Relaxed structures from a DFT study of CNH adsorbed on Al-terminated θ-CuAl2(001)

They can include metastable forms and reference structures, such as a clean host or a free molecule. Learned potentials proposed many of the starting structures, and made any amorphous part.

A slab (Al64CCu24HN), relaxed in rev-vdW-DF2 with the first 48 atoms held:
91
Lattice="12.0884 0 0 0 12.0884 0 0 0 22.5" pbc="T T F"
Al 3.979 0.957 6
Al 10.023 0.957 6
Al 0.957 2.065 6
Al 7.001 2.065 6
Al 5.088 3.979 6
Al 11.132 3.979 6
Al 2.065 5.088 6
Al 8.11 5.088 6
Al 3.979 7.001 6
Al 10.023 7.001 6
Al 0.957 8.11 6
Al 7.001 8.11 6
Al 5.088 10.023 6
Al 11.132 10.023 6
Al 2.065 11.132 6
Al 8.11 11.132 6
Cu 0 0 7.218
Cu 6.044 0 7.218
Cu 3.022 3.022 7.218
Cu 9.066 3.022 7.218
Cu 0 6.044 7.218
Cu 6.044 6.044 7.218
Cu 3.022 9.066 7.218
Cu 9.066 9.066 7.218
Al 2.065 0.957 8.435
Al 8.11 0.957 8.435
Al 5.088 2.065 8.435
Al 11.132 2.065 8.435
Al 0.957 3.979 8.435
Al 7.001 3.979 8.435
Al 3.979 5.088 8.435
Al 10.023 5.088 8.435
Al 2.065 7.001 8.435
Al 8.11 7.001 8.435
Al 5.088 8.11 8.435
Al 11.132 8.11 8.435
Al 0.957 10.023 8.435
Al 7.001 10.023 8.435
Al 3.979 11.132 8.435
Al 10.023 11.132 8.435
Cu 0 0 9.653
Cu 6.044 0 9.653
Cu 3.022 3.022 9.653
Cu 9.066 3.022 9.653
Cu 0 6.044 9.653
Cu 6.044 6.044 9.653
Cu 3.022 9.066 9.653
Cu 9.066 9.066 9.653
Al 10.03 0.945 10.824
Al 3.987 0.954 10.792
Al 6.979 2.097 10.817
Al 11.156 3.968 10.825
Al 2.066 5.097 10.808
Al 8.118 5.118 10.82
Al 3.966 6.993 10.831
Al 10.034 7.015 10.844
Al 0.942 8.112 10.8
Al 7.005 8.127 10.789
Al 11.157 10.027 10.778
Al 2.073 11.149 10.785
Al 8.126 11.134 10.812
Al 0.977 2.057 10.863
Al 5.056 4.002 10.872
Al 5.101 10.012 10.887
Cu 3.012 9.061 11.96
Cu 9.07 3.035 12.126
Cu 9.127 9.066 12.111
Cu 3.019 2.996 12.182
Cu 0.018 6.09 12.166
Cu 5.991 6.081 12.166
Cu 0.066 12.072 12.16
Cu 6.049 12.062 12.155
Al 11.265 8.296 13.047
Al 2.313 0.735 13.057
Al 8.178 0.907 13.08
Al 5.149 2.086 13.12
Al 11.168 2.095 13.112
Al 0.919 3.966 13.127
Al 6.971 3.975 13.114
Al 3.788 5.222 13.086
Al 9.941 5.179 13.082
Al 8.071 7.045 13.15
Al 7.074 9.957 13.088
Al 10.05 11.14 13.127
Al 5.118 8.173 13.278
Al 1.96 7.123 13.391
Al 1.077 10.138 13.417
Al 4.125 10.908 13.407
C 2.605 8.957 13.935
N 3.954 9.232 14.501
H 3.998 9.213 15.528

A slab (Al64CCu24HN), relaxed in rev-vdW-DF2 with the first 48 atoms held:
91
Lattice="12.0884 0 0 0 12.0884 0 0 0 22.5" pbc="T T F"
Al 3.979 0.957 6
Al 10.023 0.957 6
Al 0.957 2.065 6
Al 7.001 2.065 6
Al 5.088 3.979 6
Al 11.132 3.979 6
Al 2.065 5.088 6
Al 8.11 5.088 6
Al 3.979 7.001 6
Al 10.023 7.001 6
Al 0.957 8.11 6
Al 7.001 8.11 6
Al 5.088 10.023 6
Al 11.132 10.023 6
Al 2.065 11.132 6
Al 8.11 11.132 6
Cu 0 0 7.218
Cu 6.044 0 7.218
Cu 3.022 3.022 7.218
Cu 9.066 3.022 7.218
Cu 0 6.044 7.218
Cu 6.044 6.044 7.218
Cu 3.022 9.066 7.218
Cu 9.066 9.066 7.218
Al 2.065 0.957 8.435
Al 8.11 0.957 8.435
Al 5.088 2.065 8.435
Al 11.132 2.065 8.435
Al 0.957 3.979 8.435
Al 7.001 3.979 8.435
Al 3.979 5.088 8.435
Al 10.023 5.088 8.435
Al 2.065 7.001 8.435
Al 8.11 7.001 8.435
Al 5.088 8.11 8.435
Al 11.132 8.11 8.435
Al 0.957 10.023 8.435
Al 7.001 10.023 8.435
Al 3.979 11.132 8.435
Al 10.023 11.132 8.435
Cu 0 0 9.653
Cu 6.044 0 9.653
Cu 3.022 3.022 9.653
Cu 9.066 3.022 9.653
Cu 0 6.044 9.653
Cu 6.044 6.044 9.653
Cu 3.022 9.066 9.653
Cu 9.066 9.066 9.653
Al 3.975 0.928 10.794
Al 0.963 2.089 10.771
Al 7.001 2.063 10.81
Al 5.093 3.976 10.774
Al 11.162 3.993 10.772
Al 2.075 5.065 10.838
Al 8.123 5.103 10.813
Al 10.013 7.003 10.824
Al 0.92 8.147 10.764
Al 6.974 8.1 10.799
Al 5.083 9.992 10.78
Al 11.111 10.049 10.822
Al 2.074 11.144 10.793
Al 10.034 0.967 10.874
Al 3.966 6.986 10.881
Al 8.113 11.131 10.862
Cu 3.021 2.984 12.101
Cu 0.018 6.065 12.129
Cu 2.985 9.057 12.064
Cu 6.055 12.014 12.141
Cu -0.001 0.101 12.159
Cu 9.149 3.017 12.15
Cu 6.014 6.059 12.16
Cu 9.004 9.079 12.16
Al 2.174 0.854 13.079
Al 8.142 0.927 13.126
Al 5.137 2.002 13.086
Al 11.572 2.518 13.075
Al 7.041 3.91 13.082
Al 10.025 5.128 13.119
Al 8.142 6.954 13.108
Al 11.157 8.186 13.103
Al 6.681 9.706 13.075
Al 0.919 10.075 13.104
Al 10.006 11.167 13.138
Al 1.975 7.112 13.163
Al 3.999 11.028 13.165
Al 4.357 4.664 13.324
Al 4.705 7.848 13.51
Al 1.501 4.447 13.59
C 2.968 5.624 14.267
N 3.243 7.024 14.653
H 3.03 7.288 15.622

A slab (Al64CCu24HN), relaxed in rev-vdW-DF2 with the first 48 atoms held:
91
Lattice="12.0884 0 0 0 12.0884 0 0 0 22.5" pbc="T T F"
Al 3.979 0.957 6
Al 10.023 0.957 6
Al 0.957 2.065 6
Al 7.001 2.065 6
Al 5.088 3.979 6
Al 11.132 3.979 6
Al 2.065 5.088 6
Al 8.11 5.088 6
Al 3.979 7.001 6
Al 10.023 7.001 6
Al 0.957 8.11 6
Al 7.001 8.11 6
Al 5.088 10.023 6
Al 11.132 10.023 6
Al 2.065 11.132 6
Al 8.11 11.132 6
Cu 0 0 7.218
Cu 6.044 0 7.218
Cu 3.022 3.022 7.218
Cu 9.066 3.022 7.218
Cu 0 6.044 7.218
Cu 6.044 6.044 7.218
Cu 3.022 9.066 7.218
Cu 9.066 9.066 7.218
Al 2.065 0.957 8.435
Al 8.11 0.957 8.435
Al 5.088 2.065 8.435
Al 11.132 2.065 8.435
Al 0.957 3.979 8.435
Al 7.001 3.979 8.435
Al 3.979 5.088 8.435
Al 10.023 5.088 8.435
Al 2.065 7.001 8.435
Al 8.11 7.001 8.435
Al 5.088 8.11 8.435
Al 11.132 8.11 8.435
Al 0.957 10.023 8.435
Al 7.001 10.023 8.435
Al 3.979 11.132 8.435
Al 10.023 11.132 8.435
Cu 0 0 9.653
Cu 6.044 0 9.653
Cu 3.022 3.022 9.653
Cu 9.066 3.022 9.653
Cu 0 6.044 9.653
Cu 6.044 6.044 9.653
Cu 3.022 9.066 9.653
Cu 9.066 9.066 9.653
Al 3.96 0.931 10.798
Al 0.935 2.07 10.817
Al 7.01 2.064 10.785
Al 5.105 3.978 10.813
Al 11.128 3.972 10.828
Al 2.087 5.115 10.805
Al 8.106 5.093 10.806
Al 10 6.965 10.776
Al 0.944 8.129 10.813
Al 7 8.134 10.785
Al 5.118 10.033 10.797
Al 11.124 10.041 10.81
Al 2.062 11.14 10.817
Al 9.985 0.927 10.855
Al 3.985 7.013 10.873
Al 8.117 11.132 10.876
Cu 9.099 9.021 12.048
Cu 6.061 0.008 12.128
Cu 3.011 3.03 12.099
Cu 12.085 6.037 12.106
Cu 6.026 6.114 12.15
Cu 9.044 3.007 12.155
Cu 3.08 9.057 12.156
Cu 12.021 12.062 12.184
Al 11.239 2.179 13.048
Al 2.081 0.935 13.099
Al 5.013 2.102 13.102
Al 0.991 4.015 13.14
Al 6.923 4.039 13.101
Al 3.933 5.115 13.112
Al 9.958 5.158 13.098
Al 2.079 6.966 13.119
Al 8.099 7.044 13.15
Al 11.129 8.014 13.119
Al 5.388 8.415 13.065
Al 0.979 9.938 13.094
Al 3.95 11.175 13.103
Al 7.614 1.405 13.41
Al 7.333 10.253 13.413
Al 10.428 10.591 13.494
C 8.774 11.302 14.389
N 8.63 0.497 14.738
H 9.48 0.975 15.081

A slab (Al64CCu24HN), relaxed in rev-vdW-DF2 with the first 48 atoms held:
91
Lattice="12.0884 0 0 0 12.0884 0 0 0 22.5" pbc="T T F"
Al 3.979 0.957 6
Al 10.023 0.957 6
Al 0.957 2.065 6
Al 7.001 2.065 6
Al 5.088 3.979 6
Al 11.132 3.979 6
Al 2.065 5.088 6
Al 8.11 5.088 6
Al 3.979 7.001 6
Al 10.023 7.001 6
Al 0.957 8.11 6
Al 7.001 8.11 6
Al 5.088 10.023 6
Al 11.132 10.023 6
Al 2.065 11.132 6
Al 8.11 11.132 6
Cu 0 0 7.218
Cu 6.044 0 7.218
Cu 3.022 3.022 7.218
Cu 9.066 3.022 7.218
Cu 0 6.044 7.218
Cu 6.044 6.044 7.218
Cu 3.022 9.066 7.218
Cu 9.066 9.066 7.218
Al 2.065 0.957 8.435
Al 8.11 0.957 8.435
Al 5.088 2.065 8.435
Al 11.132 2.065 8.435
Al 0.957 3.979 8.435
Al 7.001 3.979 8.435
Al 3.979 5.088 8.435
Al 10.023 5.088 8.435
Al 2.065 7.001 8.435
Al 8.11 7.001 8.435
Al 5.088 8.11 8.435
Al 11.132 8.11 8.435
Al 0.957 10.023 8.435
Al 7.001 10.023 8.435
Al 3.979 11.132 8.435
Al 10.023 11.132 8.435
Cu 0 0 9.653
Cu 6.044 0 9.653
Cu 3.022 3.022 9.653
Cu 9.066 3.022 9.653
Cu 0 6.044 9.653
Cu 6.044 6.044 9.653
Cu 3.022 9.066 9.653
Cu 9.066 9.066 9.653
Al 3.996 0.965 10.81
Al 10.016 0.961 10.828
Al 0.921 2.089 10.775
Al 11.137 3.983 10.806
Al 2.09 5.089 10.785
Al 8.108 5.079 10.785
Al 3.989 6.97 10.798
Al 10.022 6.983 10.814
Al 6.975 8.129 10.798
Al 5.095 10.026 10.818
Al 11.159 10.002 10.806
Al 2.085 11.145 10.813
Al 8.114 11.153 10.817
Al 6.971 2.104 10.855
Al 5.087 3.972 10.877
Al 0.968 8.104 10.873
Cu 2.977 2.99 12.048
Cu 12.081 0.004 12.106
Cu 6.051 6.028 12.128
Cu 0.069 6.063 12.15
Cu 9.073 9.078 12.099
Cu 6.017 0.067 12.184
Cu 9.052 3.044 12.155
Cu 3.013 9.008 12.156
Al 8.222 0.851 13.049
Al 1.969 0.961 13.12
Al 11.204 2.132 13.097
Al 10.082 5.167 13.101
Al 2.37 6.701 13.066
Al 8.144 7.076 13.102
Al 5.13 8.139 13.104
Al 11.159 8.156 13.111
Al 0.922 10.01 13.119
Al 6.979 10.007 13.1
Al 3.893 11.11 13.093
Al 10.058 11.099 13.14
Al 1.002 3.992 13.151
Al 7.449 4.475 13.408
Al 4.205 4.756 13.413
Al 4.548 1.661 13.493
C 5.255 3.316 14.389
N 6.538 3.461 14.737
H 7.017 2.612 15.082

A slab (Al64CCu24HN), relaxed in rev-vdW-DF2 with the first 48 atoms held:
91
Lattice="12.0884 0 0 0 12.0884 0 0 0 22.5" pbc="T T F"
Al 3.979 0.957 6
Al 10.023 0.957 6
Al 0.957 2.065 6
Al 7.001 2.065 6
Al 5.088 3.979 6
Al 11.132 3.979 6
Al 2.065 5.088 6
Al 8.11 5.088 6
Al 3.979 7.001 6
Al 10.023 7.001 6
Al 0.957 8.11 6
Al 7.001 8.11 6
Al 5.088 10.023 6
Al 11.132 10.023 6
Al 2.065 11.132 6
Al 8.11 11.132 6
Cu 0 0 7.218
Cu 6.044 0 7.218
Cu 3.022 3.022 7.218
Cu 9.066 3.022 7.218
Cu 0 6.044 7.218
Cu 6.044 6.044 7.218
Cu 3.022 9.066 7.218
Cu 9.066 9.066 7.218
Al 2.065 0.957 8.435
Al 8.11 0.957 8.435
Al 5.088 2.065 8.435
Al 11.132 2.065 8.435
Al 0.957 3.979 8.435
Al 7.001 3.979 8.435
Al 3.979 5.088 8.435
Al 10.023 5.088 8.435
Al 2.065 7.001 8.435
Al 8.11 7.001 8.435
Al 5.088 8.11 8.435
Al 11.132 8.11 8.435
Al 0.957 10.023 8.435
Al 7.001 10.023 8.435
Al 3.979 11.132 8.435
Al 10.023 11.132 8.435
Cu 0 0 9.653
Cu 6.044 0 9.653
Cu 3.022 3.022 9.653
Cu 9.066 3.022 9.653
Cu 0 6.044 9.653
Cu 6.044 6.044 9.653
Cu 3.022 9.066 9.653
Cu 9.066 9.066 9.653
Al 10.026 0.934 10.822
Al 3.987 0.98 10.761
Al 0.963 2.099 10.83
Al 6.991 2.077 10.801
Al 11.133 3.968 10.808
Al 2.047 5.122 10.791
Al 8.088 5.081 10.759
Al 3.945 7.019 10.796
Al 9.976 6.973 10.819
Al 0.962 8.106 10.822
Al 6.967 8.103 10.831
Al 5.099 10.023 10.808
Al 11.146 10.009 10.806
Al 8.133 11.13 10.821
Al 2.095 11.18 10.818
Al 5.116 3.952 10.864
Cu 0.041 0.046 12.134
Cu 6.085 0.033 12.122
Cu 9.037 2.983 12.122
Cu 12.037 6.087 12.098
Cu 9.021 9.027 12.134
Cu 2.982 9.12 12.099
Cu 3.007 3.114 12.181
Cu 5.95 6.06 12.186
C 4.849 4.226 12.905
Al 8.239 0.828 13.068
Al 2.18 0.936 13.105
Al 11.139 2.094 13.126
Al 0.841 3.997 13.112
Al 10.053 5.045 13.149
Al 3.462 5.588 13.149
Al 8.129 6.888 13.103
Al 5.075 8.23 13.11
Al 11.093 8.164 13.107
Al 6.976 10.022 13.127
Al 0.904 10.063 13.107
Al 4.908 1.823 13.197
Al 7.248 4.159 13.195
Al 4.024 11.103 13.15
Al 10.084 11.072 13.153
Al 1.66 7.41 13.419
N 5.622 3.449 13.962
H 5.349 3.724 14.914
